Relaxed structures from a DFT study of the aqueous equilibrium [GeCl4(OH)(H2O)]⁻ ⇌ [GeCl4(OH)2]²⁻ + H⁺

They can include metastable forms and fragments. Learned potentials proposed many of the starting structures.

A dissolved species (4 Cl, 1 Ge, 1 H and 1 O atoms, charge -1, singlet), relaxed in B3LYP-D4 in a continuum of water:
7
pbc="F F F"
Ge 0.273 0.028 0.076
Cl 0.836 1.93 1.057
Cl -0.73 1.241 -1.708
Cl 1.117 -1.213 1.832
Cl 1.781 -0.793 -1.321
O -1.319 -0.768 0.357
H -1.957 -0.425 -0.293

A dissolved species (4 Cl, 1 Ge, 3 H and 2 O atoms, charge -1, singlet), relaxed in B3LYP-D4 in a continuum of water:
10
pbc="F F F"
Ge 0.62 0.279 -0.001
Cl 2.862 0.351 0.381
Cl 0.736 1.136 -2.131
Cl 0.176 2.362 0.856
Cl 0.675 -1.899 -0.916
O 0.103 -0.445 1.611
O -1.572 0.205 -0.464
H 0.187 -1.41 1.55
H -2.015 -0.18 0.313
H -1.772 -0.4 -1.198

A dissolved species (4 Cl, 1 Ge, 3 H and 2 O atoms, charge -1, singlet), relaxed in B3LYP-D4 in a continuum of water:
10
pbc="F F F"
Ge 0.388 0.313 0.415
Cl -1.364 -0.019 1.937
Cl 1.537 -1.436 1.369
Cl 1.926 0.402 -1.308
Cl 1.392 1.934 1.66
O -0.719 1.389 -0.588
O -0.573 -1.339 -0.748
H -1.138 -0.931 -1.427
H -1.521 1.565 -0.071
H 0.072 -1.878 -1.238

A dissolved species (4 Cl, 1 Ge, 3 H and 2 O atoms, charge -1, singlet), relaxed in B3LYP-D4 in a continuum of water:
10
pbc="F F F"
Ge -0.074 -0.172 -0.438
Cl -1.311 1.765 -0.715
Cl -1.563 -0.832 1.236
Cl 1.518 0.636 -1.869
Cl 1.422 -1.772 0.323
O 0.92 1.057 1.139
O -0.874 -1.177 -1.741
H 0.295 1.665 1.572
H 1.285 0.498 1.848
H -1.618 -1.667 -1.355

A dissolved species with 12 outer waters (4 Cl, 1 Ge, 25 H and 13 O atoms, charge -1, singlet), relaxed in B3LYP-D4 in a continuum of water:
43
pbc="F F F"
Ge 3.565 -0.412 1.645
Cl 4.178 0.653 3.463
Cl 2.905 1.771 0.691
Cl 4.003 -2.467 2.504
Cl 5.069 -0.574 0.056
O 1.859 -0.916 1.369
H 1.342 -0.209 0.946
O -0.4 1.754 0.872
H -0.591 1.558 1.826
H 0.563 1.885 0.821
O 1.084 -1.838 -2.538
H 1.534 -0.983 -2.366
H 1.019 -2.289 -1.662
O -1.66 3.259 -1.103
H -2.54 2.82 -1.12
H -1.217 2.838 -0.333
O -0.306 1.956 -3.169
H -0.746 2.447 -2.435
H 0.562 1.665 -2.815
O -2.047 -0.193 -0.303
H -1.78 -0.365 -1.247
H -1.375 0.434 0.049
O 2.121 0.781 -2.278
H 2.416 1.079 -1.394
H 2.877 0.95 -2.862
O -1.645 -2.52 1.004
H -1.872 -1.679 0.521
H -2.451 -3.058 1.008
O -1.365 -0.599 -2.893
H -0.528 -1.119 -2.817
H -1.054 0.319 -3.083
O -0.189 -1.605 3.188
H -0.783 -1.984 2.501
H 0.642 -1.439 2.697
O -0.898 1.025 3.445
H -0.703 0.053 3.404
H -1.833 1.088 3.691
O 0.869 -3.102 -0.08
H -0.058 -3.022 0.236
H 1.345 -2.437 0.46
O -3.979 1.661 -0.993
H -4.544 1.878 -0.236
H -3.387 0.937 -0.673

A dissolved species with 12 outer waters (4 Cl, 1 Ge, 27 H and 14 O atoms, charge -1, singlet), relaxed in B3LYP-D4 in a continuum of water:
46
pbc="F F F"
Ge -0.632 1.737 1.102
Cl -2.779 0.795 1.546
Cl 0.305 0.215 2.597
Cl 1.487 2.545 0.485
Cl -0.857 3.302 2.776
O -1.372 2.82 -0.198
O -0.401 0.332 -0.235
H -0.653 0.452 -1.206
H -2.339 2.806 -0.129
H 0.137 -0.514 -0.111
O -1.585 -2.429 1.145
H -0.647 -2.314 0.895
H -1.889 -1.529 1.36
O -3.561 -0.177 -1.64
H -3.414 0.174 -0.743
H -3.258 -1.116 -1.579
O -2.48 -2.728 -1.456
H -1.641 -2.601 -1.955
H -2.205 -2.684 -0.507
O 2.909 3.949 3.071
H 3.754 4.278 2.728
H 2.409 3.68 2.276
O 4.561 -0.305 2.55
H 4.031 0.297 3.134
H 4.584 -1.152 3.02
O 2.981 1.352 4.071
H 3.054 2.29 3.779
H 2.118 1.07 3.714
O -0.056 -2.076 -2.71
H 0.247 -2.448 -3.552
H -0.315 -1.146 -2.899
O -0.705 3.168 -2.796
H -0.874 3.113 -1.82
H 0.23 3.406 -2.88
O 0.947 -1.883 -0.125
H 0.82 -2.08 -1.079
H 1.841 -1.467 -0.027
O -1.125 0.473 -2.735
H -2.081 0.362 -2.511
H -0.982 1.429 -2.943
O 3.175 -0.342 0.166
H 2.693 0.504 0.214
H 3.669 -0.385 1.021
O -3.744 -5.098 -2.063
H -3.258 -4.267 -1.838
H -3.1 -5.806 -1.914

A dissolved species (4 Cl, 1 Ge, 2 H and 2 O atoms, charge -2, singlet), relaxed in B3LYP-D4 in a continuum of water:
9
pbc="F F F"
Ge 0.091 0.1 -0.159
Cl 1.98 -0.342 -1.477
Cl 0.601 -1.859 1.236
Cl -1.977 0.397 1.128
Cl -0.349 2.083 -1.33
O -0.911 -0.95 -1.313
O 1.041 1.089 1.087
H -1.806 -0.972 -0.937
H 1.327 0.455 1.764

A dissolved species (4 Cl, 1 Ge, 2 H and 2 O atoms, charge -2, singlet), relaxed in B3LYP-D4 in a continuum of water:
9
pbc="F F F"
Ge -0.055 0.049 -0.049
Cl 1.685 1.531 -0.794
Cl -0.837 -0.049 -2.312
Cl -1.935 -1.314 0.578
Cl -1.419 1.977 0.347
O 0.556 0.114 1.698
O 1.002 -1.442 -0.347
H 0.116 0.85 2.148
H 0.888 -1.715 -1.269

A dissolved species (4 Cl, 1 Ge, 2 H and 2 O atoms, charge -2, singlet), relaxed in B3LYP-D4 in a continuum of water:
9
pbc="F F F"
Ge 0.1 0.135 0.097
Cl -1.86 0.475 -1.29
Cl -1.234 0.55 2.066
Cl 2.039 -0.078 1.416
Cl 0.488 2.481 -0.037
O 1.097 -0.19 -1.436
O -0.314 -1.669 0.292
H -0.86 -1.764 1.086
H 0.544 0.06 -2.194

A dissolved species with 12 outer waters (4 Cl, 1 Ge, 26 H and 14 O atoms, charge -2, singlet), relaxed in B3LYP-D4 in a continuum of water:
45
pbc="F F F"
Ge 0.505 -0.133 0.874
Cl 2.408 -1.054 -0.117
Cl 0.852 -1.416 2.822
Cl -1.524 0.76 1.917
Cl 0.107 1.264 -0.991
O -0.511 -1.476 0.094
O 1.476 1.264 1.654
H -1.471 -1.262 0.062
H 1.6 1.024 2.587
O 4.197 1.286 -1.588
H 3.6 0.559 -1.332
H 3.589 2.027 -1.826
O -0.132 -2.059 -2.538
H -0.217 -1.828 -1.577
H -0.286 -1.225 -3.005
O -3.349 -1.529 -0.117
H -3.442 -1.622 0.852
H -3.329 -2.461 -0.43
O 2.384 3.363 -1.981
H 2.594 3.901 -1.177
H 1.638 2.802 -1.694
O 0.666 3.91 1.729
H 0.891 2.949 1.697
H -0.213 3.963 1.299
O -1.276 -3.857 1.323
H -0.826 -3.058 0.964
H -1.89 -4.112 0.602
O -2.968 -2.089 2.722
H -2.428 -1.277 2.721
H -2.373 -2.772 2.333
O 4.073 2.162 1.11
H 3.18 1.781 1.28
H 4.283 1.858 0.2
O -3.063 -4.218 -0.824
H -3.817 -4.825 -0.862
H -2.63 -4.258 -1.718
O -1.736 -4.145 -3.184
H -2.311 -3.882 -3.919
H -1.165 -3.352 -3.004
O 2.974 4.635 0.402
H 2.101 4.51 0.848
H 3.483 3.845 0.701
O -1.925 3.675 0.59
H -1.902 2.738 0.874
H -1.813 3.634 -0.372
